Relaxed structures from a DFT study of these cases:
- an O vacancy near the interface of amorphous HfO2 on amorphous InGaZnO4
- an O vacancy with added S near the interface of amorphous HfO2 on amorphous InGaZnO4

They can include metastable forms and reference structures, such as a clean host or a free molecule. Learned potentials proposed many of the starting structures, and made any amorphous part.

A periodic cell (Ga20Hf40In20O159SZn20, charge +1, net moment 1 μB), relaxed in HSE06:
260
Lattice="11 0 0 0 11 0 0 0 26.3517" pbc="T T T"
O 7.929 1.047 0.071
O 6.08 8.371 0.11
In 1.739 9.277 0.257
O 4.362 5.704 0.426
O 5.232 0.047 0.479
Ga 0.834 4.306 0.715
O 3.459 8.252 0.667
O 10.336 5.541 0.79
Zn 5.26 1.992 1.032
In 9.593 2.061 0.962
O 0.215 7.902 1.117
O 7.68 9.761 1.513
Zn 6.977 7.437 1.594
O 7.189 5.373 1.687
In 4.87 9.531 1.823
In 1.889 0.997 1.927
O 1.833 5.353 1.949
In 9.711 9.479 1.876
O 0.754 10.239 1.858
O 0.758 2.798 1.975
Zn 7.295 0.56 2.093
O 3.649 2.112 2.186
Ga 9.011 5.463 2.184
In 3.657 6.582 2.204
O 8.787 7.404 2.295
O 6.619 2.362 2.426
Ga 0.68 6.75 2.488
O 9.242 3.623 2.621
O 9.273 0.811 2.691
Zn 2.944 3.75 2.833
O 5.378 7.716 2.781
O 3.22 10.42 2.792
Zn 6.248 4.173 2.981
O 2.014 7.799 3.124
O 4.508 4.851 3.425
O 5.863 10.79 3.409
O 10.468 5.883 3.593
Ga 1.659 9.595 3.554
Zn 4.26 0.905 3.689
In 0.104 3.806 3.78
Zn 8.191 2.426 3.902
O 10.32 9.227 3.924
O 1.214 0.592 4.079
O 1.997 3.995 4.523
O 7.661 5.947 4.546
In 9.12 7.542 4.508
In 10.195 0.301 4.603
In 5.833 7.162 4.762
O 3.739 6.848 4.908
Ga 6.834 10.331 4.867
O 6.775 3.293 5.033
O 7.309 8.612 4.996
O 8.172 0.619 5.248
O 10.166 2.6 5.156
O 3.779 1.669 5.377
In 3.657 4.832 5.437
O 2.14 9.469 5.38
Zn 5.474 2.109 6.038
Ga 7.266 4.809 5.953
In 2.042 0.591 6.053
Ga 3.035 8.036 6.073
O 5.988 0.006 6.37
O 5.66 5.647 6.362
O 9.908 7.463 6.449
O 10.951 10.685 6.491
Zn 0.379 8.766 6.734
O 4.734 8.455 6.799
Ga 10.636 2.998 6.896
Ga 7.753 0.88 7.101
O 1.795 7.421 7.239
O 0.113 4.709 7.331
O 3.302 4.47 7.418
O 8.396 4.843 7.397
O 1.006 1.872 7.519
Ga 9.824 6.029 7.545
Ga 4.837 10.137 7.525
O 6.525 2.187 7.668
O 3.112 10.743 7.707
O 9.241 2.077 7.752
Zn 5.487 6.958 7.838
Zn 1.767 5.615 7.948
O 8.462 10.515 8.11
In 10.41 0.333 8.459
O 0.648 9.534 8.825
Ga 4.404 4.424 8.916
Zn 2.065 2.211 9.039
In 7.918 3.335 8.955
O 6.938 7.316 9.011
O 5.655 10.5 9.113
O 4.442 6.269 9.344
O 10.201 6.674 9.289
In 7.543 9.174 9.34
Ga 2.405 10.03 9.296
Zn 5.559 1.494 9.362
O 3.926 2.706 9.441
O 6.186 4.394 9.483
O 2.019 5.763 9.875
Ga 10.94 8.281 10.003
O 3.73 8.964 9.976
O 2.234 0.537 10.289
O 7.335 1.767 10.259
O 10.138 0.886 10.453
O 9.132 3.965 10.537
Ga 3.153 7.216 10.452
O 9.382 9.065 10.604
In 6.252 6.136 10.7
O 1.285 2.844 10.756
Ga 9.556 5.725 10.769
O 1.427 8.04 11.059
Ga 5.002 10.161 11.08
Ga 1.526 4.587 11.182
In 8.373 0.291 11.348
O 6.852 9.691 11.267
O 5.043 1.06 11.377
In 3.279 2.13 11.529
O 8.149 6.584 11.502
Zn 0.713 0.634 11.558
O 3.255 4.268 11.847
Zn 6.415 2.426 11.896
O 10.966 5.283 11.896
O 4.461 6.899 11.914
In 9.723 3.053 12.333
In 8.638 8.404 12.52
S 5.985 4.454 12.742
O 4.266 9.668 12.699
O 0.83 10.139 12.767
O 7.979 1.873 12.934
Ga 1.162 8.367 12.926
Ga 3.68 5.567 13.032
O 8.708 10.442 13.228
O 2.813 1.277 13.35
O 10.951 1.685 13.265
O 10.484 7.574 13.305
Zn 5.328 8.243 13.337
O 2.126 6.745 13.429
O 1.354 4.099 13.738
O 7.133 8.055 13.82
O 9.575 4.315 13.99
Hf 0.089 5.699 14.006
Zn 10.569 10.772 14.032
Zn 3.175 10.467 14.079
Hf 1.563 2.325 14.493
Hf 7.806 0.8 14.738
O 6.972 5.169 14.781
O 3.943 5.481 14.865
O 1.823 8.881 14.864
Zn 7.778 7.074 15.244
O 4.68 8.059 15.223
O 5.931 2.45 15.352
Hf 2.848 7.229 15.456
O 9.568 6.192 15.648
O 9.325 10.895 15.622
O 0.931 0.389 15.671
O 8.747 2.322 15.736
Hf 5.335 4.302 15.736
O 3.237 2.605 15.775
Hf 8.585 4.331 15.789
O 1.203 5.957 15.774
O 6.394 10.873 15.793
O 3.875 10.56 15.982
O 0.642 2.888 16.284
Hf 4.74 1.27 16.564
Hf 5.537 9.213 16.63
Hf 10.308 1.33 16.724
Hf 1.185 9.684 16.837
O 7.374 8.147 16.886
O 6.909 4.919 17.122
O 2.481 8.055 17.249
O 10.653 8.187 17.176
Hf 10.941 6.171 17.297
Hf 2.242 3.329 17.514
O 4.381 4.148 17.527
O 9.789 4.471 17.464
O 4.966 7.546 17.912
O 10.549 10.639 17.905
O 5.977 1.587 18.12
Hf 8.975 8.89 18.174
O 3.492 1.905 18.266
O 1.615 5.111 18.349
O 9.435 1.944 18.424
Hf 6.517 6.422 18.388
O 2.228 10.361 18.361
O 5.089 10.041 18.497
O 7.954 10.509 18.654
O 1.085 2.343 18.885
Hf 3.483 8.648 19.071
O 8.158 7.256 19.195
Hf 5.185 3.191 19.26
Hf 10.197 3.642 19.34
O 10.548 6.103 19.335
O 5.697 5.293 19.735
Hf 6.343 0.313 19.816
Hf 9.669 0.398 19.767
Hf 2.551 0.845 19.791
O 1.645 7.884 19.784
O 9.943 9.134 19.966
O 8.641 4.627 20.223
O 6.839 2.532 20.261
Hf 1.368 5.897 20.3
O 4.585 1.325 20.441
O 0.557 0.201 20.663
O 4.261 7.61 20.652
O 3.052 9.993 20.663
O 9.775 2.223 20.843
O 4.055 3.817 20.808
O 0.478 4.141 20.886
Hf 9.238 6.482 20.917
O 8.103 0.219 21.043
Hf 0.718 9.162 21.13
O 6.024 9.868 21.443
O 2.312 1.972 21.52
Hf 4.635 5.708 21.624
O 0.109 7.006 21.713
Hf 7.695 3.55 21.763
O 2.527 5.945 21.939
O 8.007 7.74 21.881
Hf 0.441 2.272 21.99
O 6.529 5.192 22.206
Hf 4.212 9.214 22.28
Hf 4.18 2.337 22.381
Hf 7.924 9.709 22.408
O 2.081 8.675 22.608
O 10.114 9.531 22.59
O 8.93 5.351 22.697
O 4.098 0.217 22.875
O 6.25 2.479 22.915
O 5.103 7.342 23.078
O 4.166 4.286 23.229
O 8.845 2.776 23.288
Hf 1.549 6.929 23.432
O 0.613 0.799 23.506
Hf 7.221 6.664 23.533
O 0.5 3.393 23.623
O 8.527 0.035 24.041
O 7.226 8.721 24.093
O 3.303 2.103 24.351
Hf 9.705 4.373 24.385
Hf 10.415 10.384 24.424
O 0.101 5.998 24.54
O 4.006 9.24 24.499
O 6.15 0.308 24.59
Hf 7.389 1.953 24.564
O 2.961 6.33 24.683
Hf 4.16 0.214 24.898
O 5.907 5.827 24.898
O 0.632 8.602 24.906
Hf 1.231 2.008 25.064
O 8.563 6.311 25.082
Hf 3.972 4.326 25.2
Hf 4.597 7.395 25.329
O 8.177 3.63 25.532
O 5.523 3.084 25.805
Hf 10.176 7.242 25.83
Hf 7.287 9.998 25.79
O 9.304 9.184 25.886
O 10.833 0.72 25.973
O 10.701 3.246 25.951
O 2.23 3.672 26.026
O 2.406 0.335 26.13
Zn 6.759 4.726 26.277

A periodic cell (Ga20Hf40In20O159SZn20, charge +1, net moment 1 μB), relaxed in HSE06:
260
Lattice="11 0 0 0 11 0 0 0 26.3517" pbc="T T T"
O 7.981 1.048 0.086
O 6.143 8.378 0.105
In 1.806 9.28 0.263
O 4.438 5.705 0.423
O 5.298 0.046 0.471
Ga 0.902 4.322 0.712
O 3.522 8.251 0.663
O 10.389 5.541 0.762
Zn 5.315 1.992 1.017
In 9.633 2.083 0.957
O 0.278 7.895 1.118
O 7.729 9.761 1.522
Zn 7.03 7.439 1.583
O 7.242 5.379 1.684
In 4.924 9.535 1.814
In 1.926 1.002 1.905
O 1.891 5.377 1.938
In 9.76 9.468 1.865
O 0.796 10.237 1.853
O 0.833 2.821 1.982
Zn 7.345 0.559 2.101
O 3.696 2.111 2.16
Ga 9.07 5.465 2.154
In 3.711 6.584 2.187
O 8.835 7.398 2.291
O 6.659 2.358 2.428
Ga 0.735 6.758 2.502
O 9.288 3.629 2.6
O 9.31 0.833 2.698
Zn 2.97 3.745 2.796
O 5.429 7.717 2.768
O 3.26 10.431 2.764
Zn 6.295 4.172 2.954
O 2.066 7.811 3.13
O 4.552 4.836 3.398
O 5.897 10.785 3.403
Ga 1.705 9.61 3.533
O 10.513 5.88 3.583
Zn 4.302 0.913 3.663
In 0.132 3.796 3.776
Zn 8.238 2.428 3.899
O 10.345 9.214 3.917
O 1.228 0.601 4.061
O 2.026 3.991 4.493
In 9.148 7.527 4.498
In 10.211 0.28 4.593
O 7.688 5.928 4.556
In 5.872 7.14 4.738
O 3.783 6.831 4.872
Ga 6.853 10.309 4.865
O 6.808 3.271 5.038
O 7.335 8.593 4.995
O 10.151 2.602 5.136
O 8.188 0.592 5.252
O 2.199 9.495 5.347
O 3.804 1.674 5.35
In 3.696 4.811 5.386
In 2.066 0.595 6.017
Zn 5.5 2.095 6.011
Ga 7.279 4.788 5.957
Ga 3.047 8.028 6.005
O 5.669 5.624 6.357
O 5.987 10.989 6.36
O 9.902 7.433 6.452
O 10.964 10.64 6.473
Zn 0.373 8.73 6.735
O 4.729 8.456 6.766
Ga 10.615 2.981 6.881
Ga 7.742 0.852 7.093
O 1.801 7.397 7.155
O 3.284 4.422 7.348
O 0.094 4.69 7.325
O 1 1.856 7.447
O 8.386 4.813 7.417
Ga 4.82 10.127 7.508
Ga 9.804 6.005 7.55
O 9.232 2.049 7.746
O 6.512 2.157 7.674
O 3.103 10.751 7.698
Zn 5.476 6.973 7.79
Zn 1.768 5.596 7.861
O 8.441 10.467 8.078
In 10.391 0.283 8.415
Ga 4.408 4.407 8.808
O 0.611 9.467 8.818
Zn 2.066 2.206 8.952
In 7.91 3.288 8.968
O 6.886 7.358 9.014
O 5.624 10.47 9.113
Zn 5.518 1.471 9.341
O 4.38 6.253 9.261
O 10.115 6.653 9.307
Ga 2.357 10.025 9.267
O 3.91 2.731 9.428
O 6.173 4.399 9.406
In 7.51 9.211 9.382
O 1.959 5.773 9.796
O 3.67 8.945 9.946
Ga 10.874 8.257 10.032
O 2.187 0.544 10.237
O 7.305 1.705 10.253
O 10.099 0.745 10.4
Ga 3.075 7.206 10.402
O 1.218 2.863 10.598
O 9.057 3.926 10.589
In 6.136 6.149 10.587
O 9.305 8.987 10.666
Ga 9.493 5.687 10.77
Ga 1.39 4.6 11.062
O 1.367 8.003 11.069
Ga 4.936 10.157 11.062
O 4.933 1.045 11.33
O 6.803 9.712 11.32
In 8.375 0.297 11.419
Zn 0.675 0.684 11.512
In 3.187 2.179 11.481
O 8.031 6.484 11.536
O 4.372 6.862 11.849
Zn 6.346 2.319 11.857
O 10.901 5.286 11.9
O 2.948 4.245 11.999
In 9.631 3.143 12.486
S 5.764 4.329 12.59
In 8.533 8.435 12.617
O 4.189 9.665 12.672
O 0.959 10.179 12.766
Ga 1.095 8.36 12.927
O 7.863 1.832 12.977
Ga 3.584 5.584 13.014
O 10.84 1.653 13.14
O 2.699 1.398 13.302
O 10.395 7.616 13.256
Zn 5.273 8.266 13.303
O 8.666 10.41 13.317
Zn 7.485 5.827 13.41
O 2.012 6.678 13.427
O 7.014 7.663 13.742
O 9.131 4.676 13.797
O 0.825 3.948 13.944
Zn 2.925 10.509 13.884
Zn 10.467 10.767 13.894
Hf 0.009 5.761 14.064
Hf 1.438 2.23 14.599
Hf 7.462 0.95 14.849
O 6.677 4.676 14.779
O 3.929 5.481 14.83
O 1.671 8.771 14.832
O 4.592 8.091 15.151
Hf 2.792 7.214 15.445
O 0.478 0.351 15.458
O 5.77 2.148 15.509
O 8.674 2.486 15.638
O 6.012 10.648 15.551
O 3.155 2.874 15.712
O 9.7 6.1 15.67
Hf 4.982 4.022 15.783
O 1.244 5.91 15.817
Hf 8.483 4.468 15.898
O 3.047 10.869 15.88
O 8.738 10.966 15.918
O 0.628 2.672 16.48
Hf 5.783 8.875 16.523
Hf 4.64 0.821 16.732
Hf 10.037 1.28 16.709
Hf 1.3 9.812 16.748
O 7.506 8.086 17.03
O 6.88 4.886 17.126
O 2.517 8.108 17.21
O 10.708 8.203 17.2
Hf 10.957 6.193 17.308
O 9.763 4.484 17.534
Hf 2.22 3.291 17.593
O 4.294 4.153 17.646
O 5.05 7.477 17.922
O 4.893 10.053 17.938
O 10.551 10.669 17.885
O 5.982 1.503 18.194
O 3.474 1.817 18.246
Hf 9.039 8.918 18.173
O 1.6 5.065 18.392
Hf 6.647 6.397 18.404
O 2.188 10.36 18.43
O 9.448 1.966 18.486
O 7.987 10.521 18.795
Hf 3.527 8.659 18.999
O 1.153 2.384 19.105
Hf 5.233 3.18 19.269
O 8.261 7.252 19.26
Hf 10.297 3.655 19.36
O 10.617 6.127 19.369
O 5.791 5.262 19.742
Hf 9.787 0.411 19.808
O 1.741 7.888 19.788
Hf 2.603 0.842 19.853
Hf 6.547 0.476 19.972
O 10.009 9.178 19.998
O 8.716 4.626 20.25
O 6.933 2.547 20.282
Hf 1.44 5.91 20.317
O 4.663 1.371 20.464
O 4.372 7.625 20.61
O 3.281 10.01 20.592
O 0.658 0.184 20.72
O 4.111 3.83 20.808
O 9.869 2.25 20.878
Hf 9.315 6.474 20.932
O 0.514 4.214 20.974
Hf 0.755 9.137 21.13
O 8.258 0.312 21.162
O 6.154 9.921 21.421
O 2.399 1.971 21.588
Hf 4.72 5.73 21.598
O 0.19 7.042 21.731
Hf 7.799 3.58 21.802
O 2.621 5.982 21.944
O 8.102 7.747 21.912
Hf 0.529 2.332 22.01
O 6.605 5.206 22.212
Hf 4.321 9.218 22.239
Hf 4.257 2.36 22.399
Hf 8.035 9.713 22.432
O 2.185 8.708 22.573
O 10.193 9.527 22.628
O 8.994 5.344 22.726
O 4.188 0.22 22.867
O 6.339 2.49 22.917
O 5.191 7.356 23.059
O 4.245 4.303 23.23
O 8.924 2.796 23.333
Hf 1.641 6.969 23.432
O 0.666 0.833 23.527
Hf 7.296 6.673 23.536
O 0.586 3.425 23.657
O 8.604 0.042 24.077
O 7.3 8.738 24.1
O 3.385 2.11 24.368
Hf 9.787 4.39 24.42
Hf 10.494 10.413 24.448
O 0.18 6.027 24.529
O 4.082 9.236 24.488
O 6.221 0.321 24.591
Hf 7.452 1.97 24.586
O 3.036 6.34 24.684
Hf 4.229 0.206 24.886
O 5.976 5.836 24.894
O 0.715 8.625 24.905
Hf 1.308 2.02 25.078
O 8.633 6.323 25.095
Hf 4.045 4.336 25.198
Hf 4.67 7.406 25.32
O 8.266 3.628 25.586
O 5.607 3.09 25.795
Hf 10.25 7.258 25.82
Hf 7.351 10.011 25.795
O 9.379 9.197 25.907
O 10.907 0.737 26.007
O 10.78 3.248 25.963
O 2.308 3.686 26.038
O 2.471 0.328 26.123
Zn 6.826 4.736 26.271

A periodic cell (Ga20Hf40In20O159SZn20), relaxed in HSE06:
260
Lattice="11 0 0 0 11 0 0 0 26.3517" pbc="T T T"
O 7.858 1.057 0.056
O 6.054 8.403 0.112
In 1.719 9.304 0.246
O 4.373 5.718 0.433
O 5.176 0.073 0.464
Ga 0.866 4.336 0.712
O 3.435 8.27 0.663
In 9.51 2.16 0.883
O 10.384 5.602 0.878
Zn 5.248 2.014 1.005
O 0.195 7.966 1.12
O 7.652 9.787 1.517
Zn 6.969 7.478 1.598
O 7.181 5.409 1.704
In 4.844 9.557 1.816
O 0.739 10.29 1.843
In 1.875 1.034 1.907
In 9.696 9.547 1.86
O 0.786 2.852 1.985
O 1.848 5.379 1.959
Zn 7.278 0.59 2.092
O 3.648 2.136 2.179
Ga 9 5.504 2.218
In 3.641 6.601 2.207
O 8.78 7.444 2.3
O 6.611 2.407 2.384
Ga 0.648 6.762 2.459
O 9.26 0.874 2.645
O 9.235 3.658 2.618
O 5.357 7.745 2.781
O 3.201 10.438 2.798
Zn 2.942 3.765 2.866
Zn 6.209 4.203 2.959
O 1.978 7.823 3.11
O 4.49 4.877 3.448
O 5.848 10.83 3.402
O 10.459 5.917 3.619
Ga 1.63 9.616 3.553
Zn 4.234 0.925 3.689
In 0.101 3.84 3.777
Zn 8.172 2.46 3.867
O 10.295 9.288 3.907
O 1.219 0.612 4.077
In 9.107 7.593 4.506
In 10.19 0.363 4.575
O 1.989 4.003 4.554
O 7.652 5.984 4.55
In 5.804 7.177 4.755
O 3.699 6.854 4.915
Ga 6.824 10.364 4.859
O 6.779 3.3 5.029
O 7.283 8.641 4.976
O 8.163 0.657 5.225
O 10.192 2.632 5.167
O 3.767 1.682 5.387
O 2.081 9.45 5.396
In 3.614 4.854 5.502
Ga 7.261 4.825 5.939
Zn 5.462 2.142 6.046
In 2.03 0.608 6.063
Ga 2.999 8.029 6.095
O 5.623 5.618 6.32
O 5.981 0.044 6.362
O 9.923 7.493 6.43
O 10.954 10.719 6.456
O 4.724 8.474 6.743
Zn 0.393 8.776 6.743
Ga 10.65 3.041 6.915
Ga 7.76 0.944 7.083
O 1.811 7.408 7.315
O 0.12 4.743 7.389
O 8.399 4.86 7.378
O 1.022 1.905 7.545
O 3.282 4.5 7.507
Ga 9.817 6.066 7.536
Ga 4.844 10.14 7.498
O 9.225 2.127 7.734
O 6.508 2.217 7.684
O 3.113 10.713 7.697
Zn 5.445 6.951 7.768
O 8.442 10.557 8.076
Zn 1.755 5.629 8.151
In 10.41 0.353 8.385
O 7.051 7.316 8.714
O 0.628 9.538 8.793
In 7.888 3.383 8.974
Ga 4.398 4.449 9.012
Zn 2.051 2.26 9.103
O 5.654 10.448 9.113
O 4.43 6.344 9.318
O 10.275 6.704 9.269
In 7.513 9.18 9.277
Ga 2.383 10.007 9.28
Zn 5.559 1.429 9.362
O 3.977 2.677 9.467
O 6.189 4.481 9.563
Ga 10.882 8.358 10.019
O 3.647 8.918 10.032
O 2.115 5.599 10.114
O 7.346 1.725 10.237
O 2.254 0.498 10.29
O 10.246 0.923 10.33
O 9.155 3.938 10.537
In 6.312 6.424 10.546
Ga 3.106 7.157 10.562
O 9.293 9.161 10.555
Ga 9.653 5.689 10.713
O 1.384 2.799 10.87
O 1.34 8.026 11.086
O 6.531 8.915 11.148
Ga 4.961 9.956 11.079
In 8.569 0.425 11.32
O 8.223 6.589 11.332
O 5.108 0.904 11.404
In 3.342 1.987 11.538
Zn 0.729 0.702 11.575
Ga 1.597 4.482 11.564
Zn 6.38 2.43 11.839
O 4.52 6.843 11.9
O 3.403 4.061 12.006
O 10.915 5.259 11.976
In 8.52 8.351 12.444
In 9.571 3.268 12.516
O 0.416 10.075 12.639
S 6.462 4.456 12.838
O 4.316 9.595 12.776
O 7.938 1.893 12.936
Ga 4.382 5.277 12.859
Ga 1.015 8.382 12.956
O 8.324 10.389 13.054
O 10.736 1.673 13.176
O 2.628 1.145 13.306
O 1.983 6.759 13.434
O 10.347 7.556 13.419
Zn 5.502 8.276 13.426
O 1.258 4.01 13.607
O 7.226 7.694 13.868
Zn 10.217 10.76 13.924
Hf 0.168 5.75 14.107
Zn 3.228 10.42 14.089
O 9.53 4.476 14.172
Hf 1.366 2.222 14.421
Hf 7.432 0.947 14.722
O 4.222 5.502 14.719
O 1.878 8.893 14.754
O 5.676 2.316 15.139
Hf 2.962 7.159 15.238
Zn 8.262 7.027 15.283
O 4.708 8.206 15.297
Hf 5.683 4.309 15.447
O 0.638 0.325 15.54
O 8.951 10.885 15.481
O 6.035 10.838 15.728
O 8.419 2.363 15.78
O 1.506 5.771 15.805
O 2.83 2.638 15.866
O 7.285 5.362 15.938
O 9.988 6.175 15.936
O 0.097 2.784 15.993
O 3.326 10.769 16.028
Hf 9.223 4.229 16.238
Hf 4.481 1.308 16.522
Hf 10.014 1.141 16.622
O 7.666 8.266 16.735
Hf 5.829 9.035 16.742
Hf 1.379 9.778 16.668
O 2.455 7.859 17.144
O 10.844 8.325 17.146
O 5.321 4.214 17.367
Hf 1.734 3.35 17.49
Hf 0.603 6.479 17.491
O 10.867 4.415 17.604
O 5.228 7.359 17.869
O 10.453 10.626 17.913
O 8.32 4.53 18.031
O 5.79 1.426 18.056
Hf 6.736 5.968 18.212
Hf 9.085 8.823 18.166
O 9.347 2.021 18.33
O 3.419 2.256 18.273
O 2.278 10.283 18.342
O 2.086 5.164 18.539
O 5.108 9.861 18.511
O 7.959 10.427 18.626
O 0.99 2.023 18.713
Hf 3.546 8.491 19.015
O 8.118 7.184 19.091
Hf 5.162 3.149 19.188
Hf 9.85 3.828 19.327
O 10.584 6.092 19.339
O 1.633 7.76 19.647
Hf 9.63 0.495 19.681
Hf 2.518 0.835 19.693
O 5.836 5.176 19.745
Hf 6.289 0.227 19.77
O 9.963 8.822 20.018
O 6.803 2.44 20.176
O 4.514 1.25 20.377
Hf 1.393 5.768 20.393
O 0.473 0.151 20.616
O 8.63 4.798 20.566
O 4.24 7.534 20.627
O 2.977 9.885 20.604
O 0.451 4.04 20.749
O 9.661 2.258 20.8
O 4.109 3.801 20.815
Hf 9.254 6.732 20.895
O 8.089 0.183 20.97
Hf 0.781 9.102 21.043
O 2.245 1.96 21.415
O 5.963 9.903 21.435
Hf 4.657 5.68 21.63
Hf 7.518 3.516 21.716
O 0.172 7.017 21.747
O 7.862 7.823 21.835
Hf 0.368 2.255 21.898
O 2.541 5.924 22.011
Hf 4.101 2.306 22.339
O 6.511 5.18 22.301
Hf 4.168 9.202 22.257
Hf 7.886 9.766 22.407
O 2.066 8.678 22.599
O 10.047 9.533 22.582
O 4.017 0.194 22.844
O 6.14 2.41 22.871
O 8.971 5.69 22.872
O 5.073 7.367 23.076
O 4.14 4.269 23.229
O 8.669 2.927 23.27
O 0.574 0.819 23.459
O 0.383 3.396 23.538
Hf 1.524 6.958 23.469
Hf 7.249 6.711 23.552
O 8.496 0.104 24.024
O 7.245 8.747 24.117
O 3.239 2.084 24.298
Hf 9.664 4.436 24.359
Hf 10.379 10.412 24.382
O 3.959 9.245 24.496
O 6.103 0.306 24.57
Hf 7.277 2.003 24.585
O 0.093 6.019 24.609
O 2.953 6.336 24.706
Hf 4.106 0.217 24.874
O 5.893 5.844 24.889
O 0.61 8.625 24.894
Hf 1.18 2.052 25.011
Hf 3.988 4.357 25.193
O 8.489 6.321 25.266
Hf 4.583 7.416 25.324
O 8.226 3.595 25.626
O 5.552 3.067 25.733
Hf 7.264 10.028 25.789
O 10.771 0.804 25.923
O 10.726 3.337 25.934
Hf 10.145 7.272 25.867
O 9.293 9.239 25.892
O 2.246 3.683 25.996
O 2.357 0.36 26.108
Zn 6.842 4.824 26.253
